Relaxed surfaces of Ho2Ge2O7 (Fd-3m)

Miller indices refer to the conventional cell with roughly a = 9.9 Å. A slab's termination, or an adsorbate's site, needn't be the most stable one. Unless it was free, the lattice is the bulk crystal's, which may come from another functional.

A (331) slab (20 Ge, 20 Ho and 70 O atoms), relaxed in r2SCAN with the first 43 atoms held:
110
Lattice="6.9847 0 0 3.4924 15.2228 0 0 0 27.1033" pbc="T T F"
Ge 3.492 5.608 11.461
Ge 6.985 5.608 11.461
Ho 5.239 13.22 11.461
Ge 8.731 13.22 11.461
O 5.239 4.865 11.636
O 3.159 12.094 12.068
O 7.318 12.094 12.068
O 1.746 2.462 12.202
O 5.239 2.003 12.31
Ho 3.492 0.801 12.594
Ho 6.985 0.801 12.594
O 3.826 7.134 12.553
O 6.651 7.134 12.553
Ge 5.239 8.413 12.594
Ho 8.731 8.413 12.594
O 3.826 9.691 12.635
O 6.651 9.691 12.635
O 5.239 14.822 12.877
O 8.731 14.363 12.985
O 3.159 4.731 13.119
O 7.318 4.731 13.119
O 5.239 11.96 13.552
Ge 1.746 3.605 13.727
Ho 5.239 3.605 13.727
Ge 3.492 11.217 13.727
Ge 6.985 11.217 13.727
O 8.731 10.474 13.902
O 3.159 2.48 14.334
O 7.318 2.48 14.334
O 5.239 8.07 14.468
O 1.746 7.611 14.577
O 3.159 12.743 14.819
O 7.318 12.743 14.819
O 3.826 0.076 14.901
O 6.651 0.076 14.901
Ho 3.492 6.41 14.86
Ho 6.985 6.41 14.86
Ho 5.239 14.021 14.86
Ge 8.731 14.021 14.86
O 5.239 5.208 15.143
O 1.746 4.749 15.251
O 3.826 10.339 15.385
O 6.651 10.339 15.385
O 1.746 6.129 7.674
O 5.239 6.48 7.753
Ho 3.515 5.029 8.194
Ho 6.962 5.029 8.194
O 5.239 3.674 8.291
O 1.746 3.354 8.44
O 5.239 0.273 8.729
O 3.728 8.824 8.702
O 6.749 8.824 8.702
O 5.239 14.771 8.971
Ho 8.731 7.726 9.102
Ge 5.239 7.779 9.079
Ge 3.5 0.082 9.372
Ge 6.977 0.082 9.372
O 3.802 6.487 9.862
O 6.675 6.487 9.862
O 5.239 11.723 10.002
O 8.731 12.149 9.961
O 3.239 1.613 10.2
O 7.238 1.613 10.2
Ge 1.746 2.973 10.182
Ho 5.239 3.004 10.256
Ho 3.524 10.459 10.281
Ho 6.953 10.459 10.281
O 3.194 4.087 10.431
O 7.283 4.087 10.431
O 8.731 9.268 10.665
O 5.239 8.777 10.76
O 7.238 14.384 10.87
O 10.224 14.384 10.87
O 1.746 6.32 11.364
O 5.239 2.401 15.823
Ge 5.239 9.281 15.893
Ho 8.731 9.391 15.853
Ge 3.515 1.609 16.014
Ge 6.963 1.609 16.014
O 1.746 0.897 16.208
O 3.784 8.079 16.554
O 6.693 8.079 16.554
O 8.731 13.562 16.719
Ge 1.746 4.339 16.975
O 5.239 13.299 16.979
O 3.154 3.193 17.082
O 7.323 3.193 17.082
Ho 5.239 4.31 17.173
O 3.122 5.603 17.356
O 7.355 5.603 17.356
O 5.239 10.308 17.474
Ho 3.488 12.094 17.538
Ho 6.989 12.094 17.538
O 3.875 0.737 17.606
O 6.602 0.737 17.606
O 8.731 10.701 17.6
Ge 3.581 7.235 18.124
Ge 6.896 7.235 18.124
Ge 8.731 14.737 18.095
Ho 5.239 15.015 18.203
O 5.239 6.365 18.305
O 8.731 7.729 18.362
O 3.205 13.871 18.868
O 7.272 13.871 18.868
Ge 5.239 9.876 19.238
O 3.871 8.482 19.392
O 6.606 8.482 19.392
Ho 8.731 9.711 19.464
O 3.773 10.934 19.544
O 6.704 10.934 19.544

A (211) slab (24 Ge, 24 Ho and 84 O atoms), relaxed in r2SCAN:
132
Lattice="6.9847 0 0 0 17.109 0 0 0 27.4379" pbc="T T F"
O 3.068 8.817 7.575
O 0.376 9.324 7.733
Ho 3.825 3.116 7.844
O 4.99 1.118 7.89
O 0.319 5.327 7.871
Ge 6.864 10.993 7.92
O 3.215 5.103 7.975
O 5.192 10.769 8.291
O 5.227 15.088 8.382
O 2.115 2.076 8.47
Ho 4.988 8.379 8.451
O 1.751 15.043 8.61
Ge 1.802 8.516 8.722
Ge 5.2 16.792 8.801
Ho 1.787 0.032 8.948
O 5.214 6.263 9.23
O 0.371 11.977 9.343
Ge 6.95 5.678 9.541
O 0.426 7.566 9.483
Ge 3.489 5.702 9.631
O 3.156 11.999 9.594
O 3.09 7.517 9.69
Ho 3.417 14.177 9.674
Ho 0.049 14.308 9.72
O 6.709 16.787 9.781
O 3.928 3.661 9.947
O 3.776 16.709 9.891
O 6.568 3.787 9.973
O 1.751 9.623 10.218
O 1.765 5.191 10.32
Ho 1.609 2.947 10.457
O 5.2 9.187 10.498
Ho 5.056 11.373 10.553
Ge 1.812 11.449 10.709
O 5.259 13.529 10.697
Ge 5.279 2.941 10.922
O 1.76 0.449 11.123
O 1.663 13.296 11.114
O 6.652 1.82 11.469
O 3.83 6.033 11.536
O 6.673 6.133 11.484
Ho 0.016 8.555 11.534
O 3.94 1.799 11.584
Ho 3.532 8.519 11.708
Ge 0.009 0.005 11.793
O 0.327 10.975 11.819
O 0.359 15.285 11.84
Ge 3.515 17.091 11.783
O 3.157 10.91 11.929
O 3.145 15.23 11.88
O 5.254 16.604 12.278
O 5.274 3.834 12.466
O 1.74 3.508 12.607
Ho 1.738 5.684 12.574
Ge 5.265 5.747 12.683
O 1.725 7.85 12.67
Ge 1.741 14.246 12.73
Ho 5.195 14.194 12.739
O 5.226 7.589 13.077
O 5.221 11.827 13.115
O 0.336 0.443 13.539
O 0.31 13.293 13.493
O 3.151 13.256 13.529
O 3.183 0.395 13.554
Ho 3.512 2.837 13.666
Ge 6.978 11.415 13.668
Ho 0.02 2.866 13.772
Ge 3.486 11.397 13.77
O 3.829 5.26 13.899
O 6.676 5.308 13.884
O 3.802 9.519 13.945
O 6.643 9.556 13.909
O 1.728 10.984 14.323
O 1.733 15.222 14.361
Ho 1.703 8.618 14.699
Ge 5.233 8.566 14.708
O 5.233 2.195 14.831
O 5.218 14.962 14.768
Ge 1.773 17.065 14.755
Ho 5.231 0.019 14.864
O 1.781 1.869 14.972
O 1.762 6.208 15.16
O 6.65 11.902 15.508
Ge 3.501 5.698 15.645
O 3.852 7.527 15.598
O 6.637 7.582 15.558
O 3.82 11.837 15.619
Ge 0.023 5.721 15.655
Ho 0.04 14.293 15.73
O 0.448 3.904 15.854
Ho 3.508 14.257 15.904
O 0.337 16.779 15.902
O 3.159 3.883 15.969
O 3.18 16.679 15.953
O 5.252 5.254 16.315
O 5.155 9.516 16.324
Ge 1.787 2.762 16.516
O 1.766 9.283 16.741
Ge 5.304 11.363 16.728
Ho 1.563 11.439 16.885
O 1.708 13.624 16.94
Ho 5.101 2.756 16.981
O 5.257 0.511 17.118
O 5.243 13.189 17.22
O 3.075 1.916 17.464
O 0.436 2.042 17.491
O 0.283 6.103 17.547
O 3.216 6.025 17.657
Ho 3.542 8.504 17.718
O 6.582 15.295 17.748
Ge 6.981 0.001 17.807
Ho 6.91 8.635 17.763
O 6.648 10.813 17.843
Ge 3.458 0.025 17.897
O 3.918 15.246 17.955
O 3.864 10.835 18.095
O 1.722 16.549 18.207
Ho 5.279 5.671 18.49
Ge 1.707 6.02 18.637
Ge 5.294 14.296 18.716
O 5.244 7.769 18.828
O 5.608 3.627 18.968
Ho 1.496 14.433 18.987
O 1.735 7.724 19.056
O 1.7 12.043 19.147
O 6.707 0.6 19.463
O 1.498 4.585 19.548
Ge 3.372 11.819 19.518
O 3.811 0.376 19.567
Ho 0.333 2.587 19.594
O 3.868 13.488 19.704
O 6.561 13.995 19.863

A (331) slab (20 Ge, 20 Ho and 70 O atoms), relaxed in r2SCAN with the first 44 atoms held:
110
Lattice="6.9847 0 0 3.4924 15.2228 0 0 0 26.5368" pbc="T T F"
O 1.746 6.351 11.286
Ge 3.492 5.608 11.461
Ge 6.985 5.608 11.461
Ho 5.239 13.22 11.461
Ge 8.731 13.22 11.461
O 5.239 4.865 11.636
O 3.159 12.094 12.068
O 7.318 12.094 12.068
O 1.746 2.462 12.202
O 5.239 2.003 12.31
Ho 3.492 0.801 12.594
Ho 6.985 0.801 12.594
O 3.826 7.134 12.553
O 6.651 7.134 12.553
Ge 5.239 8.413 12.594
Ho 8.731 8.413 12.594
O 3.826 9.691 12.635
O 6.651 9.691 12.635
O 5.239 14.822 12.877
O 8.731 14.363 12.985
O 3.159 4.731 13.119
O 7.318 4.731 13.119
O 5.239 11.96 13.552
Ge 1.746 3.605 13.727
Ho 5.239 3.605 13.727
Ge 3.492 11.217 13.727
Ge 6.985 11.217 13.727
O 8.731 10.474 13.902
O 3.159 2.48 14.334
O 7.318 2.48 14.334
O 5.239 8.07 14.468
O 1.746 7.611 14.577
O 3.159 12.743 14.819
O 7.318 12.743 14.819
O 3.826 0.076 14.901
O 6.651 0.076 14.901
Ho 3.492 6.41 14.86
Ho 6.985 6.41 14.86
Ho 5.239 14.021 14.86
Ge 8.731 14.021 14.86
O 5.239 5.208 15.143
O 1.746 4.749 15.251
O 3.826 10.339 15.385
O 6.651 10.339 15.385
O 1.746 6.044 7.673
O 5.239 6.356 7.739
O 3.216 11.505 7.915
O 7.261 11.505 7.915
Ho 5.239 12.683 7.976
O 7.332 13.952 8.052
O 10.13 13.952 8.052
O 5.239 3.616 8.245
Ho 3.49 4.893 8.214
Ho 6.987 4.893 8.214
Ge 8.731 12.548 8.188
O 1.746 3.305 8.434
O 3.752 8.676 8.649
O 6.725 8.676 8.649
Ho 1.746 7.607 9.102
Ge 5.239 7.629 9.082
O 5.239 0.743 9.181
O 5.239 14.596 9.266
Ge 7.073 15.193 9.329
Ge 10.388 15.193 9.329
O 3.82 6.452 9.846
O 6.657 6.452 9.846
O 5.239 11.757 9.87
Ho 3.52 10.364 10.046
Ho 6.957 10.364 10.046
O 8.731 12.168 9.959
O 0.354 1.523 10.216
O 3.138 1.523 10.216
Ho 5.239 2.807 10.184
Ge 1.746 2.855 10.197
O 3.187 4.057 10.422
O 7.29 4.057 10.422
O 8.731 9.273 10.596
O 5.239 8.779 10.717
O 7.291 14.343 10.917
O 10.171 14.343 10.917
O 5.239 2.378 15.85
Ho 8.731 9.409 15.898
Ge 3.503 1.551 16.018
Ge 6.974 1.551 16.018
Ge 5.239 9.368 16.024
O 1.746 0.875 16.217
O 3.724 8.097 16.649
O 6.753 8.097 16.649
O 8.731 13.593 16.651
Ge 1.746 4.264 16.946
O 5.239 13.325 16.894
O 3.151 3.146 17.088
O 7.326 3.146 17.088
Ho 5.239 4.176 17.112
Ho 3.482 12.023 17.212
Ho 6.995 12.023 17.212
O 3.184 5.545 17.321
O 7.293 5.545 17.321
O 5.239 10.479 17.503
O 8.731 10.806 17.472
O 3.876 0.69 17.624
O 6.601 0.69 17.624
Ge 3.469 7.142 18.136
Ge 7.008 7.142 18.136
Ge 8.731 14.642 18.101
Ho 5.239 14.922 18.212
O 5.239 6.755 18.694
O 1.746 7.525 18.721
O 3.227 13.734 18.793
O 7.25 13.734 18.793

A (110) slab (12 Ge, 12 Ho and 42 O atoms), relaxed in r2SCAN with the first 22 atoms held:
66
Lattice="6.9847 0 0 0 9.8779 0 0 0 24.4042" pbc="T T F"
O 0.333 3.704 11.162
O 3.159 3.704 11.162
O 3.826 6.174 11.162
O 6.651 6.174 11.162
Ge 1.746 2.469 11.496
Ho 5.239 2.469 11.496
Ho 1.746 7.408 11.496
Ge 5.239 7.408 11.496
O 0.333 1.235 11.829
O 3.159 1.235 11.829
O 3.826 8.643 11.829
O 6.651 8.643 11.829
Ge 0 0 13.242
Ge 3.492 0 13.242
O 5.239 0.763 13.242
O 1.746 3.233 13.242
O 5.239 3.704 13.242
Ho 0 4.939 13.242
Ho 3.492 4.939 13.242
O 1.746 6.174 13.242
O 5.239 6.645 13.242
O 1.746 9.115 13.242
O 0.289 1.421 7.645
O 3.204 1.421 7.645
O 3.781 8.457 7.645
O 6.696 8.457 7.645
Ho 5.239 2.677 8.009
Ho 1.746 7.2 8.009
Ge 1.746 2.43 8.186
Ge 5.239 7.448 8.186
O 0.386 3.719 8.37
O 3.106 3.719 8.37
O 3.878 6.159 8.37
O 6.599 6.159 8.37
Ho 0 0 9.403
Ho 3.492 0 9.403
O 5.239 1.323 9.62
O 1.746 8.555 9.62
Ge 0 4.939 9.716
Ge 3.492 4.939 9.716
O 1.746 1.627 9.81
O 5.239 4.15 9.754
O 1.746 5.728 9.754
O 5.239 8.251 9.81
O 0.308 1.217 14.642
O 3.184 1.217 14.642
O 3.801 8.661 14.642
O 6.676 8.661 14.642
Ho 5.239 2.315 14.965
Ge 1.746 2.355 15.039
Ge 5.239 7.523 15.039
Ho 1.746 7.563 14.965
O 0.246 3.643 15.359
O 3.247 3.643 15.359
O 3.738 6.235 15.359
O 6.739 6.235 15.359
Ho 0 0 16.614
Ho 3.492 0 16.614
Ge 0 4.939 16.559
Ge 3.492 4.939 16.559
O 1.746 1.594 16.7
O 5.239 8.284 16.7
O 5.239 1.263 16.801
O 1.746 8.615 16.801
O 5.239 4.607 17.139
O 1.746 5.271 17.139

A (111) slab (8 Ge, 8 Ho and 28 O atoms), relaxed in r2SCAN with the first 18 atoms held:
44
Lattice="6.9847 0 0 -3.4924 6.0489 0 0 0 25.3202" pbc="T T F"
Ho 1.746 1.008 10.962
Ge 5.239 1.008 10.962
Ho 0 4.033 10.962
Ho 3.492 4.033 10.962
O 1.746 3.024 11.675
O 3.826 0.192 11.947
O 6.651 0.192 11.947
O 5.239 2.64 11.947
O 1.746 0.623 13.373
O -0.333 4.225 13.373
O 3.826 4.225 13.373
Ge 0 0 13.814
Ge 3.492 0 13.814
Ge -1.746 3.024 13.814
Ho 1.746 3.024 13.814
O -0.333 1.824 14.254
O 3.826 1.824 14.254
O 1.746 5.426 14.254
O 3.835 0.198 7.576
O 6.642 0.198 7.576
O 5.239 2.629 7.576
Ho -1.746 5.041 7.873
Ge -0.071 1.975 8.126
Ge 3.564 1.975 8.126
Ge 1.746 5.123 8.126
O 1.746 1.408 8.2
O 0.346 3.833 8.2
O 3.146 3.833 8.2
O -0.312 1.836 9.931
O 3.804 1.836 9.931
O 1.746 5.401 9.931
O -1.746 5.041 9.977
O -1.746 3.415 15.606
O -3.154 5.853 15.606
O -0.339 5.853 15.606
O 1.746 3.024 15.88
Ho -0.019 2.006 16.723
Ho 3.511 2.006 16.723
Ge -1.746 5.041 16.748
Ho 1.746 5.062 16.723
O 5.239 1.008 17.433
O 1.746 0.715 17.52
O -0.254 4.179 17.52
O 3.746 4.179 17.52
